Relaxed structures: Fm-3m Pd(100) on I4/mcm Fe2B(101)

9 cells of Pd(100) on 4 of Fe2B(101), with [02-1] along [1-1-1]; the film is strained by +3.4% and −5.0% in the plane and +1.8% along its normal. The learned potential PET-MAD placed the film on the substrate, for up to three pairs of terminations. DFT then relaxed up to 6 Å on each side of the interface, with the rest of the substrate held and the rest of the film rigid, and the same atoms of each slab alone.

The strained slab of Fm-3m Pd(100) alone (Pd54), relaxed in r2SCAN+rVV10:
54
Lattice="8.336 0 0 2.1422 8.0561 0 0 0 23.04" pbc="T T F"
Pd 7.046 0.121 6.612
Pd 4.511 1.029 6.612
Pd 1.968 1.917 6.612
Pd 7.761 2.807 6.612
Pd 5.223 3.714 6.612
Pd 2.682 4.603 6.612
Pd 8.476 5.493 6.612
Pd 5.939 6.399 6.612
Pd 3.394 7.288 6.612
Pd 2.879 0.13 8.567
Pd 0.336 1.019 8.567
Pd 6.133 1.917 8.569
Pd 3.593 2.815 8.567
Pd 1.05 3.704 8.567
Pd 6.847 4.603 8.568
Pd 4.307 5.501 8.567
Pd 1.764 6.39 8.568
Pd 7.561 7.288 8.569
Pd 7.044 0.125 10.536
Pd 4.504 1.022 10.536
Pd 1.963 1.916 10.534
Pd 7.759 2.81 10.536
Pd 5.219 3.707 10.535
Pd 2.678 4.601 10.535
Pd 8.473 5.495 10.536
Pd 5.932 6.393 10.536
Pd 3.391 7.287 10.535
Pd 2.877 0.125 12.501
Pd 0.336 1.02 12.501
Pd 6.131 1.915 12.501
Pd 3.591 2.81 12.501
Pd 1.05 3.705 12.501
Pd 6.845 4.601 12.501
Pd 4.305 5.496 12.501
Pd 1.764 6.391 12.501
Pd 7.559 7.286 12.501
Pd 7.043 0.12 14.469
Pd 4.502 1.015 14.469
Pd 1.961 1.911 14.469
Pd 7.757 2.806 14.469
Pd 5.216 3.701 14.469
Pd 2.675 4.596 14.469
Pd 8.471 5.491 14.469
Pd 5.93 6.386 14.469
Pd 3.389 7.281 14.469
Pd 2.875 0.121 16.428
Pd 0.334 1.016 16.428
Pd 6.129 1.911 16.428
Pd 3.589 2.807 16.428
Pd 1.048 3.702 16.428
Pd 6.843 4.597 16.428
Pd 4.303 5.492 16.428
Pd 1.762 6.387 16.428
Pd 7.557 7.282 16.428
